Relaxed structures from a DFT study of O at the coincidence interface of Cu(111) with bcc Ta(110)

They can include metastable forms and reference structures, such as a clean host or a free molecule. Learned potentials proposed many of the starting structures, and made any amorphous part.

A periodic cell (Cu98OTa40), relaxed in r2SCAN with the first 24 atoms held:
139
Lattice="7.5846 4.379 0 -2.5282 8.7579 0 0.9129 1.7468 23.9855" pbc="T T T"
Ta 0.338 3.872 20.048
Ta 3.619 4.77 20.002
Ta 6.896 5.652 20.015
Ta 4.634 7.392 20.05
Ta -0.975 8.268 20.037
Ta 0.043 10.903 19.997
Ta 3.338 11.817 20.033
Ta 1.357 6.507 20.109
Ta 2.33 9.189 20.098
Ta 5.619 10.016 20.083
Cu 1.108 2.26 22.237
Cu 2.27 4.449 22.222
Cu 5.094 4.63 22.236
Cu 1.385 11.192 22.22
Cu 3.554 6.615 22.31
Cu 6.22 6.824 22.319
Cu 0.084 9.008 22.298
Cu 5.026 13.202 22.303
Cu 4.904 8.844 22.408
Cu 3.815 10.988 22.425
Cu 6.289 11.154 22.401
Cu 7.389 9.021 22.455
Cu 1.112 6.769 22.619
Cu 2.482 8.844 22.604
Cu 2.833 2.129 0.328
Cu 0.277 2.085 0.409
Cu 4.089 4.287 0.396
Cu 6.615 4.276 0.388
Cu -0.945 8.711 0.365
Cu 2.831 10.852 0.413
Cu 5.377 10.879 0.446
Cu 1.549 4.253 0.501
Cu 5.335 6.458 0.502
Cu 4.1 8.643 0.512
Cu 1.558 8.687 0.5
Cu -1.007 4.279 0.59
Cu 2.831 6.427 0.555
Cu 0.27 6.498 0.597
Cu 1.604 1.415 2.454
Cu 0.316 3.576 2.547
Cu 2.868 3.591 2.488
Cu 5.39 3.593 2.475
Cu 4.113 5.763 2.549
Cu 6.654 5.774 2.497
Cu 1.581 10.172 2.502
Cu 4.098 10.159 2.52
Cu 5.386 12.359 2.478
Cu -0.982 5.777 2.594
Cu 1.563 5.765 2.583
Cu 5.346 7.95 2.586
Cu 0.297 7.987 2.56
Cu 2.821 7.961 2.564
Cu 0.36 0.703 4.537
Cu 1.625 2.895 4.545
Cu 4.149 2.895 4.554
Cu 0.311 5.073 4.618
Cu 2.865 5.079 4.582
Cu 5.41 5.082 4.556
Cu -0.95 7.265 4.622
Cu 1.569 7.264 4.63
Cu 4.1 7.261 4.618
Cu 6.653 7.266 4.583
Cu 2.847 9.449 4.605
Cu 5.356 9.446 4.633
Cu 0.336 9.465 4.589
Cu 4.135 11.642 4.561
Cu 0.383 2.201 6.572
Cu 2.904 2.198 6.619
Cu 1.622 4.393 6.609
Cu 4.161 4.389 6.598
Cu 6.695 4.37 6.586
Cu 5.402 6.579 6.62
Cu 2.889 10.925 6.641
Cu 0.321 6.561 6.706
Cu 2.852 6.571 6.668
Cu -0.916 8.748 6.662
Cu 1.6 8.747 6.703
Cu 4.111 8.738 6.718
Cu 6.648 8.756 6.67
Cu 5.384 10.919 6.697
Cu 0.401 3.7 8.627
Cu 2.902 3.725 8.641
Cu 5.44 3.658 8.613
Cu 6.738 5.88 8.558
Cu 1.647 1.505 8.653
Cu 1.627 5.87 8.742
Cu 4.152 5.9 8.658
Cu 1.63 10.251 8.732
Cu 5.393 12.381 8.719
Cu -0.908 5.865 8.802
Cu 2.876 8.026 8.837
Cu 0.34 8.063 8.789
Cu 5.425 8.061 8.758
Cu 4.135 10.188 8.826
Cu 5.529 5.203 10.512
Cu 6.837 7.315 10.642
Cu 1.693 3.013 10.717
Cu 4.14 3.131 10.67
Cu 5.422 13.865 10.654
Cu 0.435 5.088 10.806
Cu 3.01 5.288 10.826
Cu 0.315 9.653 10.806
Cu 1.529 7.276 10.888
Cu -0.947 7.425 10.922
Cu 2.734 9.448 10.93
Cu 4 11.642 10.87
Cu 4.34 7.413 10.962
Cu 5.522 9.59 10.975
Ta 1.214 1.714 13.016
Ta 4.891 5.034 12.975
Ta 1.951 4.348 13.092
Ta -0.38 6 13.148
Ta 6.215 7.739 13.131
Ta 1.665 11.12 13.107
Ta 2.944 6.972 13.164
Ta 0.67 8.543 13.158
Ta 4.044 9.546 13.178
Ta 5.021 12.223 13.171
O 6.838 5.575 13.309
Ta 0.321 3.861 15.421
Ta 3.571 4.713 15.427
Ta 6.872 5.608 15.406
Ta 0.069 10.843 15.443
Ta 3.324 11.722 15.43
Ta 1.309 6.477 15.468
Ta 4.594 7.348 15.459
Ta -0.958 8.221 15.469
Ta 2.351 9.099 15.475
Ta 5.614 9.977 15.457
Ta 0.959 1.69 17.733
Ta 1.952 4.323 17.733
Ta 5.224 5.188 17.733
Ta 1.699 11.312 17.735
Ta -0.325 6.053 17.797
Ta 2.965 6.954 17.787
Ta 6.257 7.803 17.76
Ta 0.691 8.68 17.789
Ta 3.987 9.577 17.796
Ta 4.986 12.207 17.757

A periodic cell (Cu98OTa40), relaxed in r2SCAN with the first 24 atoms held:
139
Lattice="7.5846 4.379 0 -2.5282 8.7579 0 0.9129 1.7468 23.9855" pbc="T T T"
Ta 0.338 3.872 20.048
Ta 3.619 4.77 20.002
Ta 6.896 5.652 20.015
Ta 4.634 7.392 20.05
Ta -0.975 8.268 20.037
Ta 0.043 10.903 19.997
Ta 3.338 11.817 20.033
Ta 1.357 6.507 20.109
Ta 2.33 9.189 20.098
Ta 5.619 10.016 20.083
Cu 1.108 2.26 22.237
Cu 2.27 4.449 22.222
Cu 5.094 4.63 22.236
Cu 1.385 11.192 22.22
Cu 3.554 6.615 22.31
Cu 6.22 6.824 22.319
Cu 0.084 9.008 22.298
Cu 5.026 13.202 22.303
Cu 4.904 8.844 22.408
Cu 3.815 10.988 22.425
Cu 6.289 11.154 22.401
Cu 7.389 9.021 22.455
Cu 1.112 6.769 22.619
Cu 2.482 8.844 22.604
Cu 2.86 2.102 0.328
Cu 0.3 2.055 0.409
Cu 6.641 4.248 0.387
Cu 4.113 4.258 0.397
Cu -0.916 8.684 0.362
Cu 2.86 10.824 0.41
Cu 5.407 10.85 0.443
Cu 1.57 4.221 0.497
Cu 5.36 6.428 0.505
Cu 4.127 8.609 0.507
Cu 1.586 8.658 0.504
Cu -0.979 4.247 0.596
Cu 2.853 6.393 0.551
Cu 0.298 6.467 0.604
Cu 1.655 1.365 2.448
Cu 2.91 3.537 2.487
Cu 5.44 3.54 2.469
Cu 6.699 5.72 2.499
Cu -2.143 7.929 2.468
Cu 1.636 10.122 2.494
Cu 4.154 10.102 2.508
Cu 0.36 3.519 2.555
Cu -0.93 5.721 2.601
Cu 1.609 5.704 2.588
Cu 4.155 5.705 2.553
Cu 0.353 7.932 2.562
Cu 2.873 7.901 2.562
Cu 5.392 7.892 2.595
Cu 0.437 0.632 4.524
Cu 4.218 2.822 4.542
Cu 4.215 11.568 4.539
Cu 1.688 2.817 4.551
Cu 0.377 4.989 4.637
Cu 2.925 4.994 4.598
Cu 5.475 5.001 4.558
Cu -0.869 7.19 4.617
Cu 1.647 7.175 4.633
Cu 4.168 7.17 4.633
Cu 6.716 7.183 4.602
Cu 0.419 9.392 4.57
Cu 2.929 9.369 4.584
Cu 5.431 9.363 4.638
Cu 0.466 2.101 6.592
Cu 2.992 2.1 6.603
Cu 1.695 4.28 6.645
Cu 4.241 4.288 6.608
Cu 6.801 4.284 6.561
Cu -0.8 8.663 6.632
Cu 2.988 10.83 6.596
Cu 2.946 6.445 6.709
Cu 0.422 6.451 6.714
Cu 5.488 6.461 6.657
Cu 1.71 8.631 6.663
Cu 4.21 8.618 6.707
Cu 6.736 8.643 6.702
Cu 5.488 10.824 6.675
Cu 3.002 3.588 8.649
Cu 6.845 5.756 8.604
Cu 1.747 10.1 8.641
Cu 3.056 12.319 8.554
Cu 0.492 3.554 8.706
Cu 4.277 5.748 8.743
Cu 4.241 10.047 8.733
Cu -0.777 10.155 8.662
Cu 5.553 12.303 8.66
Cu -0.806 5.733 8.797
Cu 1.734 5.715 8.806
Cu 0.477 7.93 8.754
Cu 2.991 7.872 8.829
Cu 5.538 7.917 8.805
Cu 1.849 11.65 10.517
Cu 5.697 4.997 10.616
Cu -2.002 9.357 10.715
Cu 0.453 9.52 10.731
Cu 4.271 11.507 10.651
Cu 1.88 2.904 10.809
Cu 6.949 7.119 10.764
Cu -0.791 7.264 10.84
Cu 0.473 4.929 10.854
Cu 3.196 5.064 10.939
Cu 1.65 7.107 10.913
Cu 2.857 9.311 10.879
Cu 4.419 7.24 10.981
Cu 5.55 9.442 10.955
Ta 1.323 11.226 12.971
Ta 5.23 12.301 13.028
Ta 0.92 1.793 13.084
Ta 5.148 5.166 13.12
Ta 6.149 7.821 13.138
Ta 0.631 8.569 13.127
Ta 1.885 4.414 13.152
Ta -0.389 5.999 13.165
Ta 2.981 6.984 13.179
Ta 3.975 9.651 13.186
O 3.272 11.767 13.308
Ta 0.265 3.9 15.447
Ta 3.558 4.767 15.438
Ta 6.872 5.658 15.404
Ta 4.577 7.397 15.449
Ta 0.009 10.893 15.425
Ta 3.309 11.785 15.412
Ta 1.307 6.521 15.477
Ta -0.964 8.266 15.463
Ta 2.29 9.142 15.454
Ta 5.586 10.024 15.482
Ta 0.932 1.71 17.724
Ta 1.949 4.345 17.749
Ta 5.233 5.201 17.728
Ta 1.674 11.335 17.736
Ta -0.333 6.075 17.808
Ta 2.96 6.974 17.788
Ta 6.23 7.833 17.767
Ta 0.684 8.704 17.773
Ta 3.955 9.608 17.79
Ta 4.991 12.222 17.756

A periodic cell (Cu98OTa40), relaxed in r2SCAN with the first 24 atoms held:
139
Lattice="7.5846 4.379 0 -2.5282 8.7579 0 0.9129 1.7468 23.9855" pbc="T T T"
Ta 0.338 3.872 20.048
Ta 3.619 4.77 20.002
Ta 6.896 5.652 20.015
Ta 4.634 7.392 20.05
Ta -0.975 8.268 20.037
Ta 0.043 10.903 19.997
Ta 3.338 11.817 20.033
Ta 1.357 6.507 20.109
Ta 2.33 9.189 20.098
Ta 5.619 10.016 20.083
Cu 1.108 2.26 22.237
Cu 2.27 4.449 22.222
Cu 5.094 4.63 22.236
Cu 1.385 11.192 22.22
Cu 3.554 6.615 22.31
Cu 6.22 6.824 22.319
Cu 0.084 9.008 22.298
Cu 5.026 13.202 22.303
Cu 4.904 8.844 22.408
Cu 3.815 10.988 22.425
Cu 6.289 11.154 22.401
Cu 7.389 9.021 22.455
Cu 1.112 6.769 22.619
Cu 2.482 8.844 22.604
Cu 2.804 2.059 0.336
Cu 0.245 2.011 0.408
Cu 4.06 4.218 0.4
Cu 6.584 4.208 0.388
Cu -0.975 8.642 0.374
Cu 2.803 10.786 0.411
Cu 1.518 4.175 0.492
Cu 2.802 6.349 0.546
Cu 5.307 6.389 0.501
Cu 1.53 8.623 0.502
Cu 4.073 8.571 0.508
Cu 5.349 10.811 0.452
Cu -1.032 4.212 0.585
Cu 0.246 6.433 0.596
Cu 1.546 1.289 2.461
Cu 0.258 3.443 2.544
Cu 2.806 3.461 2.492
Cu 5.335 3.467 2.477
Cu 6.596 5.644 2.501
Cu 1.529 10.05 2.499
Cu 4.047 10.033 2.513
Cu 5.332 12.235 2.482
Cu 1.511 5.629 2.575
Cu 4.054 5.631 2.551
Cu -1.032 5.65 2.588
Cu 2.77 7.829 2.555
Cu 5.292 7.819 2.581
Cu 0.248 7.862 2.558
Cu 0.278 0.523 4.546
Cu 1.531 2.71 4.558
Cu 4.062 2.715 4.551
Cu 0.23 4.882 4.611
Cu 2.776 4.889 4.598
Cu 5.325 4.897 4.563
Cu -1.024 7.082 4.61
Cu 1.498 7.067 4.617
Cu 4.018 7.071 4.625
Cu 6.567 7.078 4.589
Cu 0.26 9.282 4.575
Cu 2.773 9.264 4.584
Cu 5.277 9.262 4.621
Cu 4.057 11.464 4.557
Cu 0.251 1.961 6.602
Cu 2.787 1.957 6.606
Cu 1.491 4.149 6.638
Cu 6.59 4.141 6.594
Cu 4.052 4.153 6.609
Cu 5.296 6.334 6.641
Cu -1.011 8.509 6.642
Cu 2.784 10.687 6.609
Cu 0.229 6.306 6.685
Cu 2.751 6.314 6.707
Cu 1.507 8.486 6.651
Cu 4.006 8.495 6.707
Cu 6.538 8.516 6.661
Cu 5.286 10.688 6.678
Cu 2.764 3.44 8.615
Cu 6.569 5.573 8.643
Cu 1.502 9.896 8.638
Cu -1.043 9.975 8.632
Cu 2.791 12.11 8.596
Cu 0.217 3.402 8.682
Cu 4.062 5.6 8.717
Cu 0.237 7.725 8.724
Cu 5.273 12.121 8.702
Cu -1.021 5.569 8.766
Cu 1.5 5.564 8.818
Cu 5.309 7.772 8.753
Cu 4.007 9.911 8.78
Cu 2.756 7.726 8.85
Cu 1.434 11.361 10.521
Cu 5.345 4.683 10.648
Cu 1.537 2.711 10.652
Cu 0.112 9.226 10.657
Cu 5.268 13.556 10.734
Cu 6.62 6.903 10.78
Cu -1.099 7.061 10.809
Cu 0.257 4.741 10.915
Cu 2.934 4.919 10.857
Cu 4.184 7.093 10.902
Cu 5.359 9.256 10.864
Cu 3.929 11.295 10.851
Cu 1.393 6.955 10.976
Cu 2.587 9.151 10.965
Ta 0.679 1.718 13.014
Ta 2.063 11.519 12.985
Ta 5.298 5.428 13.09
Ta -0.248 6.182 13.149
Ta 6.269 8.017 13.14
Ta 0.747 8.816 13.141
Ta 5.008 12.216 13.108
Ta 1.93 4.334 13.16
Ta 2.913 7.002 13.168
Ta 4 9.586 13.168
O 2.644 2.216 13.307
Ta 3.633 4.83 15.415
Ta 6.886 5.713 15.441
Ta -0.949 8.315 15.428
Ta 0.082 10.95 15.405
Ta 3.387 11.84 15.441
Ta 0.325 3.953 15.459
Ta 1.342 6.573 15.458
Ta 4.604 7.454 15.459
Ta 2.361 9.202 15.471
Ta 5.646 10.077 15.466
Ta 0.948 1.727 17.733
Ta 1.976 4.353 17.741
Ta 5.245 5.243 17.728
Ta 1.722 11.367 17.739
Ta 5.01 12.24 17.749
Ta -0.297 6.105 17.798
Ta 2.961 6.994 17.783
Ta 6.263 7.865 17.773
Ta 0.699 8.743 17.771
Ta 3.982 9.619 17.798

A periodic cell (Cu98OTa40), relaxed in r2SCAN with the first 24 atoms held:
139
Lattice="7.5846 4.379 0 -2.5282 8.7579 0 0.9129 1.7468 23.9855" pbc="T T T"
Ta 0.338 3.872 20.048
Ta 3.619 4.77 20.002
Ta 6.896 5.652 20.015
Ta 4.634 7.392 20.05
Ta -0.975 8.268 20.037
Ta 0.043 10.903 19.997
Ta 3.338 11.817 20.033
Ta 1.357 6.507 20.109
Ta 2.33 9.189 20.098
Ta 5.619 10.016 20.083
Cu 1.108 2.26 22.237
Cu 2.27 4.449 22.222
Cu 5.094 4.63 22.236
Cu 1.385 11.192 22.22
Cu 3.554 6.615 22.31
Cu 6.22 6.824 22.319
Cu 0.084 9.008 22.298
Cu 5.026 13.202 22.303
Cu 4.904 8.844 22.408
Cu 3.815 10.988 22.425
Cu 6.289 11.154 22.401
Cu 7.389 9.021 22.455
Cu 1.112 6.769 22.619
Cu 2.482 8.844 22.604
Cu 2.782 2.087 0.335
Cu 0.225 2.041 0.41
Cu 4.039 4.245 0.399
Cu 6.562 4.236 0.39
Cu -1 8.67 0.374
Cu 2.779 10.813 0.412
Cu 1.499 4.206 0.498
Cu 5.286 6.419 0.501
Cu 4.051 8.602 0.511
Cu 1.506 8.651 0.497
Cu 5.323 10.84 0.453
Cu -1.055 4.242 0.581
Cu 2.782 6.381 0.55
Cu 0.22 6.463 0.588
Cu 1.502 1.34 2.466
Cu 0.221 3.498 2.545
Cu 2.767 3.512 2.495
Cu 5.29 3.518 2.48
Cu 4.018 5.686 2.548
Cu 6.556 5.698 2.505
Cu 1.482 10.1 2.502
Cu 4.001 10.086 2.519
Cu 5.284 12.289 2.488
Cu -1.076 5.706 2.582
Cu 1.469 5.688 2.569
Cu 0.2 7.915 2.553
Cu 2.729 7.886 2.553
Cu 5.253 7.877 2.579
Cu 0.21 0.596 4.559
Cu 1.476 2.782 4.562
Cu 3.999 2.783 4.56
Cu 0.172 4.967 4.601
Cu 2.72 4.968 4.581
Cu 5.265 4.971 4.564
Cu -1.097 7.162 4.609
Cu 1.431 7.155 4.605
Cu 3.963 7.154 4.61
Cu 6.514 7.159 4.585
Cu 2.707 9.338 4.595
Cu 5.216 9.343 4.623
Cu 0.191 9.354 4.586
Cu 3.986 11.537 4.568
Cu 2.705 2.04 6.632
Cu 0.182 2.056 6.606
Cu 1.421 4.248 6.613
Cu 3.968 4.243 6.601
Cu 6.498 4.226 6.612
Cu 5.227 6.441 6.618
Cu 2.695 10.774 6.634
Cu 0.133 6.428 6.663
Cu 2.664 6.434 6.65
Cu -1.107 8.607 6.668
Cu 1.416 8.594 6.679
Cu 3.93 8.601 6.711
Cu 6.47 8.623 6.653
Cu 5.191 10.791 6.694
Cu 5.193 3.444 8.62
Cu 2.656 3.536 8.618
Cu 3.936 5.747 8.617
Cu 6.481 5.682 8.617
Cu 1.377 1.319 8.69
Cu 0.142 3.519 8.67
Cu 1.369 5.715 8.698
Cu 5.226 7.905 8.737
Cu 1.395 10.025 8.71
Cu -1.128 5.706 8.753
Cu 0.131 7.877 8.766
Cu 2.659 7.864 8.839
Cu 3.907 10.038 8.832
Cu 5.161 12.238 8.757
Cu 5.128 4.894 10.519
Cu 3.799 2.773 10.63
Cu 2.699 5.062 10.641
Cu 1.401 2.82 10.727
Cu 6.522 7.03 10.716
Cu 0.142 4.897 10.819
Cu -1.156 7.206 10.841
Cu -0.008 9.392 10.778
Cu 5.079 13.655 10.83
Cu 4.094 7.227 10.871
Cu 5.274 9.416 10.886
Cu 3.745 11.481 10.945
Cu 1.354 7.092 10.954
Cu 2.513 9.288 10.983
Ta 1.724 4.265 13.018
Ta 5.632 5.328 12.971
Ta 0.982 1.633 13.097
Ta 6.327 7.983 13.111
Ta 0.811 8.732 13.147
Ta 1.819 11.381 13.131
Ta -0.252 6.179 13.155
Ta 2.981 6.902 13.179
Ta 3.978 9.564 13.173
Ta 5.065 12.144 13.161
O 3.687 4.777 13.302
Ta 3.647 4.768 15.404
Ta 6.947 5.659 15.43
Ta 4.665 7.408 15.441
Ta 0.087 10.895 15.405
Ta 0.337 3.908 15.455
Ta 1.368 6.526 15.479
Ta -0.893 8.275 15.453
Ta 2.381 9.152 15.458
Ta 5.649 10.03 15.47
Ta 3.402 11.781 15.452
Ta 0.976 1.705 17.724
Ta 1.969 4.338 17.743
Ta 5.273 5.218 17.733
Ta 1.713 11.352 17.733
Ta -0.289 6.083 17.806
Ta 2.993 6.962 17.778
Ta 6.271 7.842 17.76
Ta 0.727 8.711 17.78
Ta 3.989 9.596 17.794
Ta 5.015 12.217 17.765

A periodic cell (Cu98OTa40), relaxed in r2SCAN with the first 24 atoms held:
139
Lattice="7.5846 4.379 0 -2.5282 8.7579 0 0.9129 1.7468 23.9855" pbc="T T T"
Ta 0.338 3.872 20.048
Ta 3.619 4.77 20.002
Ta 6.896 5.652 20.015
Ta 4.634 7.392 20.05
Ta -0.975 8.268 20.037
Ta 0.043 10.903 19.997
Ta 3.338 11.817 20.033
Ta 1.357 6.507 20.109
Ta 2.33 9.189 20.098
Ta 5.619 10.016 20.083
Cu 1.108 2.26 22.237
Cu 2.27 4.449 22.222
Cu 5.094 4.63 22.236
Cu 1.385 11.192 22.22
Cu 3.554 6.615 22.31
Cu 6.22 6.824 22.319
Cu 0.084 9.008 22.298
Cu 5.026 13.202 22.303
Cu 4.904 8.844 22.408
Cu 3.815 10.988 22.425
Cu 6.289 11.154 22.401
Cu 7.389 9.021 22.455
Cu 1.112 6.769 22.619
Cu 2.482 8.844 22.604
Cu 2.815 2.153 0.33
Cu 0.26 2.109 0.413
Cu 4.071 4.312 0.398
Cu 6.595 4.301 0.394
Cu -0.965 8.736 0.366
Cu 2.812 10.877 0.414
Cu 5.357 10.907 0.446
Cu 1.535 4.28 0.505
Cu 5.318 6.484 0.502
Cu 1.539 8.713 0.495
Cu 4.085 8.671 0.511
Cu -1.023 4.305 0.585
Cu 0.251 6.526 0.588
Cu 2.817 6.457 0.559
Cu 1.566 1.46 2.462
Cu 0.286 3.623 2.545
Cu 2.834 3.635 2.497
Cu 5.351 3.637 2.486
Cu 6.62 5.821 2.503
Cu 1.542 10.22 2.503
Cu 4.063 10.209 2.521
Cu 5.346 12.408 2.486
Cu -1.015 5.827 2.582
Cu 1.533 5.814 2.575
Cu 4.085 5.81 2.551
Cu 0.26 8.035 2.552
Cu 2.789 8.014 2.557
Cu 5.317 8.001 2.578
Cu 0.302 0.768 4.555
Cu 1.572 2.958 4.556
Cu 4.09 2.957 4.576
Cu 0.267 5.145 4.601
Cu 2.821 5.146 4.576
Cu 5.362 5.145 4.567
Cu -1.006 7.335 4.616
Cu 1.52 7.338 4.611
Cu 4.059 7.336 4.598
Cu 6.609 7.336 4.578
Cu 0.278 9.53 4.595
Cu 2.792 9.524 4.606
Cu 5.309 9.522 4.62
Cu 4.076 11.709 4.579
Cu 0.308 2.278 6.588
Cu 6.622 4.446 6.622
Cu 1.563 4.48 6.595
Cu 4.096 4.472 6.613
Cu 2.801 6.669 6.626
Cu 5.347 6.667 6.605
Cu 6.589 8.855 6.643
Cu 2.819 2.273 6.651
Cu 0.256 6.659 6.675
Cu -0.995 8.83 6.679
Cu 1.526 8.842 6.699
Cu 4.046 8.842 6.687
Cu 2.81 11.02 6.679
Cu 5.312 11.017 6.71
Cu 0.324 3.8 8.596
Cu 2.82 3.822 8.645
Cu 4.081 6.024 8.63
Cu 6.637 5.963 8.587
Cu 1.522 1.572 8.701
Cu 5.344 3.78 8.685
Cu 1.568 6.002 8.661
Cu 5.341 8.186 8.695
Cu -0.984 5.982 8.767
Cu 0.261 8.173 8.79
Cu 2.796 8.159 8.782
Cu 4.051 10.313 8.846
Cu 1.526 10.368 8.77
Cu 5.311 12.491 8.795
Cu 5.363 5.406 10.586
Cu 6.713 7.465 10.573
Cu 1.561 3.086 10.68
Cu 4 3.26 10.746
Cu 0.403 5.248 10.682
Cu 2.898 5.413 10.742
Cu 7.741 5.197 10.833
Cu 1.515 7.419 10.85
Cu 4.184 7.604 10.861
Cu 2.629 9.594 10.921
Cu 0.182 9.768 10.862
Cu 3.873 11.762 10.916
Cu -0.956 7.535 10.951
Cu 5.492 9.726 10.965
Ta 2.261 4.274 13.024
Ta 5.938 7.623 13.028
Ta 0.985 1.679 13.139
Ta 5.194 4.957 13.071
Ta -0.305 5.932 13.147
Ta 2.974 6.923 13.12
Ta 0.657 8.564 13.145
Ta 1.738 11.099 13.139
Ta 4.02 9.546 13.173
Ta 5.094 12.132 13.16
O 0.3 3.789 13.325
Ta 0.323 3.817 15.424
Ta 3.632 4.674 15.441
Ta 6.876 5.56 15.41
Ta 1.354 6.451 15.449
Ta -0.94 8.192 15.441
Ta 0.075 10.812 15.442
Ta 4.595 7.305 15.462
Ta 2.348 9.068 15.469
Ta 5.634 9.941 15.475
Ta 3.389 11.691 15.451
Ta 0.95 1.68 17.73
Ta 1.979 4.307 17.744
Ta 5.249 5.17 17.727
Ta 1.705 11.294 17.749
Ta -0.299 6.029 17.794
Ta 2.967 6.938 17.773
Ta 6.248 7.795 17.767
Ta 0.694 8.666 17.778
Ta 3.99 9.563 17.801
Ta 5.016 12.181 17.76

A periodic cell (Cu98OTa40), relaxed in r2SCAN with the first 24 atoms held:
139
Lattice="7.5846 4.379 0 -2.5282 8.7579 0 0.9129 1.7468 23.9855" pbc="T T T"
Ta 0.338 3.872 20.048
Ta 3.619 4.77 20.002
Ta 6.896 5.652 20.015
Ta 4.634 7.392 20.05
Ta -0.975 8.268 20.037
Ta 0.043 10.903 19.997
Ta 3.338 11.817 20.033
Ta 1.357 6.507 20.109
Ta 2.33 9.189 20.098
Ta 5.619 10.016 20.083
Cu 1.108 2.26 22.237
Cu 2.27 4.449 22.222
Cu 5.094 4.63 22.236
Cu 1.385 11.192 22.22
Cu 3.554 6.615 22.31
Cu 6.22 6.824 22.319
Cu 0.084 9.008 22.298
Cu 5.026 13.202 22.303
Cu 4.904 8.844 22.408
Cu 3.815 10.988 22.425
Cu 6.289 11.154 22.401
Cu 7.389 9.021 22.455
Cu 1.112 6.769 22.619
Cu 2.482 8.844 22.604
Cu 2.822 2.04 0.338
Cu 0.264 1.99 0.407
Cu 4.079 4.195 0.401
Cu 6.604 4.187 0.39
Cu -0.954 8.623 0.376
Cu 2.822 10.767 0.412
Cu 1.535 4.154 0.489
Cu 2.821 6.326 0.539
Cu 5.327 6.368 0.502
Cu 4.095 8.549 0.503
Cu 1.551 8.604 0.505
Cu 5.37 10.791 0.451
Cu -1.009 4.19 0.588
Cu 0.267 6.412 0.6
Cu 1.581 1.252 2.463
Cu 0.294 3.403 2.549
Cu 2.837 3.421 2.494
Cu 5.37 3.428 2.478
Cu 4.087 5.589 2.549
Cu 6.63 5.605 2.502
Cu 2.809 7.789 2.549
Cu 1.566 10.014 2.501
Cu 4.087 9.994 2.508
Cu 5.372 12.2 2.481
Cu -0.992 5.611 2.591
Cu 1.546 5.589 2.574
Cu 0.288 7.826 2.56
Cu 5.328 7.779 2.583
Cu 0.326 0.471 4.548
Cu 4.114 11.411 4.547
Cu 1.578 2.653 4.57
Cu 4.112 2.662 4.551
Cu 0.285 4.822 4.622
Cu 2.822 4.829 4.604
Cu 5.371 4.839 4.565
Cu -0.965 7.03 4.606
Cu 1.554 7.011 4.61
Cu 4.069 7.01 4.62
Cu 6.616 7.018 4.594
Cu 0.313 9.232 4.573
Cu 2.83 9.21 4.574
Cu 5.336 9.204 4.621
Cu 0.31 1.892 6.622
Cu 4.108 4.077 6.621
Cu 5.353 6.256 6.645
Cu 1.577 8.416 6.631
Cu -0.943 8.45 6.634
Cu 2.857 10.625 6.592
Cu 0.325 10.65 6.612
Cu 4.119 12.832 6.591
Cu 1.559 4.065 6.674
Cu 0.303 6.231 6.678
Cu 2.815 6.233 6.708
Cu 4.08 8.417 6.687
Cu 6.613 8.429 6.675
Cu 5.363 10.619 6.659
Cu 1.597 9.816 8.604
Cu -0.96 9.914 8.642
Cu 2.857 12.033 8.609
Cu 2.856 3.34 8.674
Cu -0.944 5.459 8.734
Cu 4.139 5.497 8.738
Cu 6.634 5.493 8.652
Cu 0.315 7.638 8.694
Cu 4.092 9.819 8.724
Cu 5.344 12.056 8.662
Cu 0.319 3.303 8.764
Cu 1.579 5.463 8.84
Cu 2.836 7.625 8.811
Cu 5.391 7.671 8.758
Cu 0.234 9.127 10.599
Cu 1.575 11.2 10.569
Cu 5.464 4.575 10.705
Cu -1.063 6.935 10.701
Cu 5.386 13.501 10.689
Cu 1.709 2.639 10.818
Cu 6.724 6.801 10.833
Cu 5.392 9.137 10.84
Cu 4.032 11.185 10.767
Cu 0.279 4.659 10.947
Cu 3.04 4.816 10.89
Cu 4.268 6.969 10.896
Cu 2.736 9.008 10.881
Cu 1.426 6.863 10.969
Ta 1.018 8.927 13.046
Ta 4.695 12.291 13.034
Ta 0.916 1.743 13.13
Ta 1.863 4.417 13.146
Ta 5.213 5.457 13.114
Ta 6.301 7.997 13.132
Ta 3.985 9.637 13.131
Ta 1.773 11.586 13.059
Ta -0.32 6.25 13.155
Ta 2.931 7.005 13.171
O -0.93 8.386 13.33
Ta 0.312 3.979 15.432
Ta 3.573 4.859 15.432
Ta 6.879 5.741 15.436
Ta -0.952 8.362 15.431
Ta 0.083 10.993 15.402
Ta 3.326 11.879 15.448
Ta 1.323 6.607 15.48
Ta 4.612 7.483 15.458
Ta 2.365 9.245 15.478
Ta 5.603 10.103 15.451
Ta 0.958 1.736 17.727
Ta 1.948 4.378 17.741
Ta 5.24 5.261 17.74
Ta 1.697 11.386 17.728
Ta -0.322 6.129 17.793
Ta 2.959 7.008 17.793
Ta 6.261 7.88 17.765
Ta 0.709 8.752 17.782
Ta 3.983 9.636 17.785
Ta 4.983 12.256 17.758
